Relaxed structures from a DFT study of the reaction CH3* → CH2* + H* (decomposition of an adsorbed fragment; the group's H moves to a surface Si atom that is two bonds from its site) at two neighbouring top atoms (Si-CH3 and bare Si) on otherwise H-covered 4H-SiC(0001)

They can include metastable forms and reference structures, such as a clean host or a free molecule. Learned potentials proposed many of the starting structures, and made any amorphous part.

A slab (C49H25Si48, net moment 1 μB), relaxed in r2SCAN+rVV10 with the first 36 atoms held:
122
Lattice="10.6518 0 0 -5.3259 9.2247 0 0 0 25" pbc="T T F"
H 1.775 0 6
H 7.101 0 6
H -0.888 1.538 6
H 4.438 1.538 6
H 1.775 3.075 6
H 7.101 3.075 6
H -0.888 4.612 6
H 4.438 4.612 6
H -3.551 6.15 6
H 1.775 6.15 6
H -0.888 7.687 6
H 4.438 7.687 6
C 1.775 0 7.08
C 7.101 0 7.08
C -0.888 1.538 7.08
C 4.438 1.538 7.08
C 1.775 3.075 7.08
C 7.101 3.075 7.08
C -0.888 4.612 7.08
C 4.438 4.612 7.08
C -3.551 6.15 7.08
C 1.775 6.15 7.08
C -0.888 7.687 7.08
C 4.438 7.687 7.08
Si 3.551 0 7.707
Si 8.877 0 7.707
Si 0.888 1.538 7.707
Si 6.213 1.538 7.707
Si -1.775 3.075 7.707
Si 3.551 3.075 7.707
Si 0.888 4.612 7.707
Si 6.213 4.612 7.707
Si -1.775 6.15 7.707
Si 3.551 6.15 7.707
Si -4.438 7.687 7.707
Si 0.888 7.687 7.707
C 3.55 0.001 9.589
C 8.877 0 9.588
C 0.888 1.538 9.59
C 6.213 1.538 9.588
C -1.775 3.075 9.588
C 3.55 3.075 9.589
C 0.888 4.612 9.589
C 6.213 4.612 9.588
C 3.55 6.149 9.589
C -1.775 6.15 9.589
C -4.438 7.687 9.588
C 0.888 7.687 9.588
Si 0 0.001 10.223
Si 5.326 0 10.221
Si 2.663 1.538 10.225
Si 7.989 1.538 10.222
Si 0 3.076 10.224
Si 5.325 3.075 10.224
Si -2.663 4.612 10.222
Si 2.662 4.612 10.226
Si 0.001 6.149 10.224
Si 5.325 6.149 10.221
Si -2.663 7.688 10.222
Si 2.663 7.687 10.222
C 0.001 0.001 12.114
C 5.327 0 12.109
C 2.662 1.539 12.117
C 7.99 1.538 12.111
C 0 3.076 12.114
C 5.324 3.075 12.114
C -2.662 4.613 12.11
C 2.662 4.611 12.117
C 0.001 6.148 12.114
C 5.325 6.148 12.109
C -2.663 7.688 12.112
C 2.663 7.687 12.111
Si 3.551 0.001 12.738
Si 8.876 -0.001 12.738
Si 0.888 1.539 12.746
Si 6.214 1.538 12.737
Si -1.775 3.075 12.739
Si 6.214 4.612 12.736
Si 3.55 6.149 12.74
Si -1.775 6.151 12.738
Si -4.439 7.687 12.735
Si 0.887 7.687 12.738
Si 3.549 3.075 12.751
Si 0.888 4.611 12.751
C 3.559 0.001 14.625
C 0.884 1.547 14.633
C 6.217 1.537 14.62
C -1.776 3.076 14.624
C 3.548 3.075 14.64
C 0.888 4.61 14.64
C 6.216 4.612 14.618
C 3.55 6.15 14.625
C -1.777 6.153 14.621
C 0.887 7.689 14.622
C 6.208 7.678 14.621
C 3.55 9.223 14.622
Si 7.101 0 15.24
Si 4.446 1.538 15.245
Si 9.758 1.535 15.243
Si 7.101 3.075 15.238
Si -0.893 4.617 15.24
Si 4.445 4.615 15.24
Si -3.55 6.148 15.242
Si 1.774 6.154 15.243
Si -0.886 7.686 15.244
Si 4.436 7.687 15.244
Si -3.552 9.221 15.217
Si 1.775 3.075 15.294
H 7.1 0.001 16.731
H 4.474 1.522 16.735
H 9.732 1.524 16.733
H 7.097 3.076 16.73
H -0.93 4.634 16.731
H 4.479 4.638 16.73
H 7.101 6.145 16.733
H 1.778 6.181 16.734
H -0.883 7.682 16.735
H 4.437 7.689 16.735
C 1.772 3.045 17.163
H 2.105 2.07 17.528
H 0.772 3.22 17.563
H 2.435 3.802 17.582
